Relaxed structures: amorphous Ti53Si38Hf9 oxide

A learned potential made each cell by melting and quenching, and DFT then relaxed it at 0 K.

A cell of the glass, with its volume free (Hf3O68Si13Ti18), relaxed in r2SCAN+rVV10:
102
Lattice="10.9336 0 0 0 10.9336 0 0 0 10.9336" pbc="T T T"
O 4.139 7.626 0.344
Si 3.475 6.191 0.406
Ti 0.448 7.275 0.405
O 6.932 3.405 0.453
O 1.639 3.821 0.524
Ti 6.54 5.213 0.467
O 5.843 0.907 0.74
O 9.603 2.282 0.806
Si 4.433 9.143 0.762
O 4.532 5.159 1.126
Hf 3.481 3.257 1.224
O 2.027 6.333 1.179
O 0.575 10.88 1.302
O 6.776 6.628 1.495
O 3.039 1.445 1.606
O 5.826 9.211 1.598
O 8.228 10.726 1.624
Ti 9.741 0.686 1.655
O 10.438 5.994 1.657
O 3.263 9.758 1.704
Ti 6.5 0.22 2.282
O 0.432 8.307 2.266
Ti 0.949 4.967 2.415
O 8.7 8.088 2.449
Si 3.363 0.221 2.601
Ti 6.931 8.058 2.66
O 0.083 3.518 2.965
O 2.702 4.382 3.001
O 7.16 1.792 3.11
O 4.779 3.157 3.101
Ti 10.116 7.214 3.09
O 4.828 0.347 3.229
O 9.847 1.156 3.419
Ti 1.012 9.649 3.508
O 2.137 0.131 3.666
O 6.975 4.39 3.71
Si 6.277 2.896 3.804
O 6.905 9.755 3.784
O 0.628 5.973 3.911
Si 3.803 4.045 4.149
O 6.486 7.052 4.125
Ti 10.176 2.683 4.318
O 10.454 9.65 4.527
O 1.951 8.577 4.649
O 4.719 5.25 4.716
Si 6.333 5.562 4.667
O 9.475 7.023 4.863
O 9.469 4.301 5.249
O 3.206 3.121 5.313
O 5.867 2.689 5.361
Si 6.596 9.829 5.374
O 0.437 2.271 5.53
Ti 10.862 5.73 5.721
O 5.058 9.376 5.709
O 6.877 0.359 6.022
Hf 9.585 8.683 6.034
O 7.159 5.43 6.115
O 7.647 8.822 6.071
O 1.244 4.728 6.255
Si 1.753 8.413 6.25
Ti 1.858 2.957 6.493
O 0.464 7.447 6.493
O 8.141 2.832 6.699
Si 8.492 4.459 6.676
Ti 6.563 1.937 6.873
O 3.162 7.918 6.881
O 1.258 9.791 6.999
Si 4.324 9.033 7.099
O 9.709 5.505 7.291
O 2.058 1.388 7.374
O 4.849 5.565 7.538
O 3.598 10.308 7.798
O 9.633 9.22 7.946
Si 2.072 10.848 7.967
O 5.462 2.957 8.133
Ti 6.605 6.058 8.137
O 5.489 8.638 8.18
O 2.388 3.777 8.33
O 7.814 4.686 8.305
O 5.97 0.452 8.627
Ti 4.218 4.369 8.701
O 8.022 7.163 8.694
Si 5.835 9.885 9.239
Ti 9.397 5.921 9.306
O 7.959 2.087 9.434
O 1.518 0.033 9.5
O 10.38 3.877 9.492
Ti 8.929 9.019 9.543
Ti 1.236 4.38 9.736
O 5.821 5.535 9.746
O 0.471 6.079 9.779
O 3.095 5.524 9.9
O 7.228 9.493 9.936
Hf 6.023 1.988 10.04
O 4.602 9.92 10.299
O 4.316 3.096 10.365
O 9.981 10.328 10.376
Ti 8.789 3.234 10.477
O 9.7 7.567 10.477
O 8.465 5.208 10.711
O 1.223 8.757 10.71
Si 0.647 10.286 10.701

A cell of the glass, with its volume free (Hf3O68Si13Ti18), relaxed in r2SCAN+rVV10:
102
Lattice="10.9977 0 0 0 10.9977 0 0 0 10.9977" pbc="T T T"
O 6.246 7.641 0.002
Ti 1.566 6.224 0.138
Si 9.78 8.106 0.191
Si 5.595 0.175 0.274
O 2.149 4.598 0.53
Si 2.657 0.69 0.581
O 10.841 6.883 0.576
O 9.037 1.766 0.736
O 4.272 1.055 0.804
O 7.962 5.673 0.759
Ti 4.571 3.304 1.102
O 5.401 4.932 1.149
O 4.067 8.562 1.246
Ti 9.715 5.043 1.372
O 6.248 10.318 1.489
Ti 5.82 8.501 1.615
O 9.207 8.554 1.613
O 2.046 0.514 2.045
O 2.258 6.386 2.062
O 8.535 3.836 2.194
Ti 6.842 4.845 2.24
O 6.01 2.818 2.287
O 0.389 4.458 2.349
Si 2.062 4.669 2.263
O 3.267 3.548 2.37
O 10.484 0.574 2.512
Ti 9.336 1.968 2.52
O 6.541 6.859 2.472
O 0.735 9.207 2.714
O 9.587 6.149 2.935
Si 0.874 10.865 2.929
O 7.921 1.012 3.247
Ti 2.126 7.901 3.294
Hf 9.909 8.141 3.492
O 5.472 8.735 3.576
O 4.418 0.697 3.711
Ti 6.024 1.507 3.667
O 8.41 9.356 3.981
O 10.013 3.003 4.06
O 1.968 4.756 4.117
O 6.315 5.046 4.064
Ti 5.68 6.946 4.086
O 0.763 7.066 4.128
O 3.03 9.199 4.124
O 3.788 6.624 4.2
Hf 10.835 5.106 4.33
O 1.097 0.24 4.468
Si 8.129 10.841 4.483
Ti 4.601 10.118 4.597
O 6.525 10.91 4.849
O 6.259 2.54 5.102
Si 3.073 5.458 5.13
O 9.402 6.747 5.306
O 10.562 9.063 5.333
O 9.322 0.513 5.363
O 4.221 4.449 5.644
O 6.639 7.297 5.56
Ti 5.989 4.117 5.818
Ti 10.129 2.545 5.931
Ti 0.21 10.766 5.98
O 10.844 4.208 6.074
Si 8 6.663 6.188
O 2.361 6.179 6.357
O 4.258 10.221 6.372
O 7.591 5.119 6.453
O 0.345 1.454 6.809
O 1.627 9.958 6.777
O 8.637 2.751 6.938
Ti 10.084 8.22 6.931
O 8.426 7.555 7.451
Si 3.053 10.239 7.459
O 5.997 3.713 7.698
O 0.473 7.577 7.74
O 9.985 9.933 7.728
Ti 8.082 3.974 8.112
O 2.921 0.66 8.237
Hf 2.327 6.946 8.176
O 9.604 4.947 8.425
O 3.26 8.876 8.417
O 3.969 5.722 8.537
O 0.727 3.276 8.705
Ti 1.473 1.638 8.922
Ti 5.198 4.619 9.103
Si 10.917 4.538 9.272
O 1.08 5.709 9.321
Si 10.024 10.449 9.27
O 0.193 0.539 9.403
O 6.85 5.56 9.39
O 8.629 0.186 9.64
O 8.131 2.888 9.551
O 8.706 7.467 10.144
O 5.078 10.136 10.145
O 4.565 3.394 10.258
O 2.698 7.353 10.299
O 10.453 9.288 10.321
Si 8.152 1.534 10.417
Ti 3.649 9.011 10.424
Si 7.392 6.607 10.518
O 2.083 1.863 10.665
O 6.59 1.311 10.782
O 10.407 4.382 10.816
O 2.455 10.244 10.845

A cell of the glass, with its volume free (Hf3O68Si13Ti18), relaxed in r2SCAN+rVV10:
102
Lattice="11.0169 0 0 0 11.0169 0 0 0 11.0169" pbc="T T T"
O 0.946 7.869 0.286
Si 10.159 0.13 0.359
O 5.754 3.208 0.389
Ti 1.964 3.869 0.459
O 9.203 9.876 0.631
O 4.963 0.781 0.799
O 6.768 8.683 0.842
Si 4.944 4.484 0.917
O 8.752 4.505 0.898
Ti 2.71 7.81 1.236
O 2.401 9.577 1.198
Ti 3.384 0.155 1.36
O 0.409 3.503 1.422
O 2.243 1.558 1.587
O 3.486 4.062 1.588
O 10.562 0.821 1.799
Ti 10.715 7.315 1.807
O 8.8 7.674 1.808
O 5.821 5.266 2.035
O 4.08 7.29 2.362
Ti 0.722 2.002 2.452
Ti 9.445 4.206 2.535
O 1.539 6.88 2.497
Ti 7.387 8.518 2.546
O 10.187 5.786 2.809
O 10.917 8.767 2.872
Si 5.243 6.38 3.047
O 3.941 10.667 2.985
O 7.45 10.139 3.327
O 7.925 3.627 3.433
O 6.418 7.333 3.567
O 10.591 3.051 3.727
O 5.274 3.046 3.917
O 2.098 2.429 4.031
Ti 3.618 3.755 4.244
O 4.304 5.641 4.179
O 1.868 4.828 4.324
Hf 2.501 6.844 4.28
Si 6.846 2.896 4.415
Si 10.751 8.788 4.488
Si 3.947 10.116 4.51
O 9.175 8.253 4.639
O 3.373 8.606 4.607
O 7.17 1.322 4.652
Si 6.958 10.746 4.747
Ti 0.84 3.346 5.004
O 0.183 10.169 5.144
O 5.458 10.261 5.067
O 0.74 7.653 5.211
O 3.026 0.094 5.367
O 6.967 3.564 5.884
O 7.853 10.08 5.947
O 0.363 1.74 5.997
O 3.591 3.861 6.041
Si 8.43 8.559 6.066
O 2.547 6.439 6.41
Hf 1.479 0.064 6.484
O 9.536 3.519 6.593
O 7.393 7.493 6.663
O 1.152 4.232 6.784
Si 2.681 4.873 6.964
O 9.764 8.577 7.016
Ti 1.196 7.698 7.211
Ti 10.046 1.743 7.335
Ti 7.692 3.788 7.512
O 1.862 9.401 7.586
O 2.315 1.196 7.934
Ti 10.538 4.49 7.88
O 0.15 6.309 7.907
O 10.396 10.931 7.879
O 8.202 1.772 7.997
O 6.296 4.893 7.969
O 8.745 5.328 8.072
Ti 6.82 6.586 8.194
O 3.219 4.973 8.45
Si 9.888 9.455 8.389
O 10.821 2.703 8.539
O 5.145 7.234 8.487
O 2.101 7.333 8.909
O 0.074 8.556 9.042
O 8.536 9.248 9.235
Si 2.966 1.47 9.354
O 4.537 1.926 9.393
Ti 3.829 6.469 9.441
O 8.03 3.52 9.635
Si 8.199 1.895 9.662
O 10.585 4.836 9.784
Ti 0.477 6.558 9.858
O 7.531 6.667 9.972
Hf 1.826 9.366 9.97
O 2.97 0.055 10.209
O 6.897 1.157 10.199
O 2.214 2.7 10.156
Ti 8.767 5.237 10.266
O 9.432 1.306 10.493
O 3.517 8.006 10.631
O 0.419 10.653 10.55
Si 5.505 1.777 10.687
O 4.664 5.499 10.723
O 1.812 5.552 10.828
O 9.849 6.886 10.847
Ti 8.327 8.394 10.944

A cell of the glass, with its volume free (Hf3O68Si13Ti18), relaxed in r2SCAN+rVV10:
102
Lattice="10.9866 0 0 0 10.9866 0 0 0 10.9866" pbc="T T T"
O 4.138 9.904 0.1
O 5.321 1.456 0.209
Ti 3.736 0.648 0.59
O 9.131 0.966 0.58
O 8.275 6.619 0.74
O 9.31 9.349 0.808
O 2.421 8.158 0.941
Ti 0.531 9.034 0.897
Ti 1.685 4.512 1.016
O 7.775 3.212 1.128
Ti 6.414 6.466 1.211
O 10.704 5.19 1.375
Ti 8.254 1.709 2.056
O 6.861 7.955 2.229
O 0.964 10.214 2.235
O 3.383 0.931 2.308
O 2.193 3.42 2.276
O 1.849 6.104 2.317
Si 2.905 7.314 2.262
O 10.763 7.884 2.323
Ti 8.728 8.253 2.316
O 4.445 6.804 2.427
O 7.536 10.946 2.383
O 6.709 5.327 2.613
Ti 10.902 6.157 2.94
O 9.63 2.114 3.133
O 9.01 6.468 3.275
O 6.686 1.997 3.425
O 2.867 8.381 3.508
Hf 2.676 2.183 3.704
O 8.969 9.101 3.844
O 5.415 9.602 3.833
Ti 1.645 9.757 3.84
Si 7.673 5.733 3.895
Ti 6.578 10.981 3.905
Hf 5.215 7.707 4.113
O 4.299 3.245 4.216
O 0.556 5.511 4.493
Si 10.324 1.822 4.579
O 0.851 2.381 4.592
Si 5.644 2.461 4.595
O 2.502 0.165 4.67
O 8.248 4.486 4.706
O 10.393 0.182 4.77
O 6.829 6.787 4.764
O 5.102 0.942 4.952
O 0.649 8.81 4.973
Si 9.229 10.074 5.139
O 7.788 10.811 5.271
O 9.274 2.357 5.709
O 6.522 2.973 5.848
O 4.266 7.25 5.799
Si 8.084 3.44 5.938
Ti 1.248 5.224 6.149
Hf 3.788 10.982 6.232
O 2.758 4.225 6.493
O 9.652 9.257 6.472
O 5.389 9.815 6.541
O 9.134 6.527 6.782
O 1.693 6.916 6.839
Ti 0.859 8.911 6.792
O 2.699 9.285 6.801
O 3.377 1.705 7.015
O 10.872 4.516 6.992
O 8.222 4.056 7.421
Ti 3.495 7.446 7.37
Si 3.126 3.158 7.68
O 0.664 10.52 7.701
Ti 8.995 7.976 7.814
Ti 9.498 5.187 8.025
O 7.359 8.655 8.115
Ti 5.923 9.7 8.192
O 10.949 8.09 8.3
O 4.266 6.122 8.386
O 1.809 3.1 8.598
O 5.541 0.492 8.652
O 4.352 3.557 8.693
O 4.462 8.682 8.698
O 8.957 6.744 9.224
Si 0.038 10.789 9.154
O 0.201 5.596 9.303
O 2.292 7.57 9.343
O 0.068 1.377 9.431
Si 0.742 7.126 9.379
O 9.47 10.32 9.374
O 7.2 2.362 9.665
Ti 4.561 5.016 9.765
Si 1.298 2.304 9.889
Si 6.296 1.051 9.967
O 8.92 4.37 10.028
Ti 3.784 8.277 10.423
O 0.814 10.008 10.387
O 7.161 10.671 10.393
O 2.502 1.38 10.489
Si 7.539 3.658 10.59
O 6.314 4.787 10.62
Ti 9.691 5.912 10.836
O 0.051 7.442 10.833
Si 8.74 10.582 10.832
O 3.135 4.943 10.919
O 5.04 7.052 10.913
O 0.773 3.34 10.983

A cell of the glass, with its volume free (Hf3O68Si13Ti18), relaxed in r2SCAN+rVV10:
102
Lattice="10.9894 0 0 0 10.9894 0 0 0 10.9894" pbc="T T T"
Ti 9.762 6.586 0.076
Ti 10.814 0.803 0.235
Si 8.014 2.513 0.193
Ti 3.37 4.995 0.277
O 3.577 1.576 0.565
O 3.553 8.894 0.576
O 0.402 2.589 0.708
O 6.091 7.635 0.72
Ti 4.198 10.578 0.78
Ti 7.147 9.085 0.853
Si 5.868 6.064 1.004
O 8.982 3.492 1.1
O 10.792 5.527 1.06
O 1.114 8.078 1.092
O 5.945 10.393 1.119
O 8.795 7.748 1.237
O 7.007 1.904 1.311
O 2.274 4.03 1.27
O 9.785 0.119 1.55
O 1.272 0.403 1.535
Ti 2.201 2.134 1.598
Ti 10.561 3.853 1.812
O 7.171 5.481 1.752
O 4.464 5.652 1.787
O 3.677 10.823 2.531
Si 8.971 8.128 2.811
Si 6.893 1.944 2.924
Ti 1.449 8.058 2.925
O 7.661 9.141 2.943
O 10.309 8.94 3.049
Hf 0.021 0.009 3.108
O 3.151 7.532 3.133
O 10.975 2.122 3.236
O 2.924 2.315 3.247
O 5.383 1.687 3.428
O 7.786 0.709 3.524
O 7.392 3.347 3.516
O 10.402 4.614 3.613
Ti 7.389 5.169 3.604
O 8.734 6.822 3.748
O 1.575 9.667 3.746
Si 4.484 0.376 3.793
O 2.64 4.771 3.829
Ti 3.925 6.062 3.821
O 5.827 5.744 4.032
Si 7.211 10.29 4.087
O 5.616 10.23 4.18
Si 2.84 3.303 4.54
O 0.769 7.276 4.487
Ti 10.893 3.206 4.763
O 3.539 0.603 5.101
O 10.832 10.641 5.177
Hf 10.009 6.316 5.33
O 1.563 2.765 5.371
O 8.29 4.876 5.44
Ti 0.952 9.021 5.534
O 7.927 10.034 5.487
O 4.049 3.596 5.602
O 3.867 6.272 5.648
O 9.483 2.554 5.661
O 10.059 8.267 5.947
O 0.239 4.862 6.043
O 2.659 9.343 6.15
Si 8.26 3.426 6.288
O 6.957 2.46 6.446
Ti 9.472 10.235 6.481
Si 3.463 10.725 6.491
Si 3.978 4.946 6.569
O 5.028 10.7 6.941
O 0.946 6.989 7.318
Ti 6.076 1.12 7.446
O 2.583 4.827 7.448
Si 1.071 5.362 7.392
O 0.382 9.632 7.417
O 5.261 4.95 7.535
O 9.378 6.38 7.451
O 9.361 0.624 7.575
O 2.608 0.431 7.717
O 8.645 3.881 7.816
Ti 10.392 7.981 8.013
O 8.952 9.216 8.064
O 4.855 2.141 8.359
Si 9.483 5.078 8.477
O 0.112 4.783 8.605
O 7.036 0.496 8.763
Ti 1.305 10.476 8.86
Hf 5.513 3.94 9.194
Ti 8.707 10.841 9.191
Ti 3.391 1.502 9.576
O 1.911 8.974 9.617
O 10.541 7.536 9.765
O 10.62 10.546 9.813
O 1.567 1.07 9.874
O 8.863 5.481 9.924
O 4.18 10.968 9.871
O 3.685 3.607 9.991
O 7.11 3.199 10.06
O 9.032 1.443 10.45
O 7.98 9.59 10.411
O 5.403 5.4 10.577
O 2.634 6.527 10.595
Si 2.297 8.087 10.943

A cell of the glass, with its volume free (Hf3O66Si12Ti18), relaxed in r2SCAN+rVV10:
99
Lattice="10.813 0 0 0 10.813 0 0 0 10.813" pbc="T T T"
O 5.838 0.698 0.225
Ti 5.461 5.209 0.171
O 0.676 6.065 0.418
O 7.219 4.555 0.45
O 2.141 4.014 0.62
Si 2.032 10.387 0.616
O 0.933 9.099 0.7
Hf 5.488 9.669 0.753
O 7.059 8.24 1.009
O 3.508 9.893 1.057
O 3.757 2.09 1.194
Ti 2.438 5.998 1.361
O 4.302 5.57 1.589
O 1.512 0.687 1.687
O 9.56 10.255 1.795
Hf 5.699 1.706 1.896
O 7.844 2.225 1.922
Si 10.71 9.132 2.014
O 9.237 5.175 2.126
O 10.079 7.639 2.137
O 2.613 7.495 2.394
O 5.812 3.643 2.516
Ti 7.726 4.191 2.524
O 6.649 10.777 2.464
Ti 8.345 0.539 2.613
Ti 6.926 7.716 2.648
O 5.166 8.419 2.639
Hf 2.536 1.841 2.879
Si 10.253 6.197 2.858
O 0.964 5.563 2.961
O 6.701 5.874 2.981
O 0.745 9.455 3.341
Si 3.792 7.924 3.406
O 4.432 1.097 3.487
O 3.165 3.956 3.465
Ti 4.908 4.966 3.566
O 0.896 2.823 3.693
O 7.848 8.875 3.768
O 8.246 3.726 4.175
O 4.197 6.562 4.196
O 8.629 1.129 4.298
Ti 1.598 4.312 4.322
O 3.323 9.166 4.345
O 9.82 6.391 4.424
O 2.194 0.752 4.631
Ti 4.249 0 5.027
Ti 1.426 9.611 5.024
Si 8.695 2.522 5.162
O 5.216 4.239 5.186
O 5.948 10.15 5.203
Si 7.253 9.153 5.262
O 10.735 -0.001 5.617
O 0.723 8.063 5.625
Ti 0.94 1.736 5.847
O 10.162 2.709 5.816
Si 10.682 6.707 5.764
O 6.687 7.728 5.772
O 0.982 5.497 5.901
O 2.052 3.34 6.016
O 8.483 9.571 6.222
O 4.282 1.091 6.427
O 7.611 2.457 6.36
O 2.498 9.939 6.629
Si 5.152 4.444 6.787
Si 9.722 10.381 6.859
O 9.688 6.786 7.011
O 3.699 5.113 7.235
O 6.362 5.4 7.243
Ti 2.018 4.61 7.425
Ti 6.268 7.175 7.444
O 1.202 1.279 7.517
O 4.535 7.709 7.532
O 5.292 3.106 7.621
O 9.06 0.772 7.703
Si 4.964 1.547 7.813
Si 7.737 1.678 7.782
O 10.746 9.68 7.898
O 6.391 0.797 8.008
Ti 1.617 10.362 8.176
Si 9.095 6.961 8.509
O 7.685 7.736 8.454
O 1.117 5.807 8.714
O 1.989 3.475 8.94
O 7.885 2.717 9.01
O 2.196 8.546 8.966
O 3.957 1.437 9.059
O 8.89 5.437 9.063
Ti 4.002 7.8 9.244
O 10.119 7.701 9.513
O 5.038 9.107 9.742
O 5.378 6.457 9.754
Ti 1.044 7.379 9.846
O 1.895 0.207 9.955
Ti 8.527 4.01 10.044
O 4.65 3.823 10.158
Ti 0.864 4.452 10.224
Ti 3.324 2.661 10.267
O 10.185 3.499 10.565
O 2.896 6.819 10.59
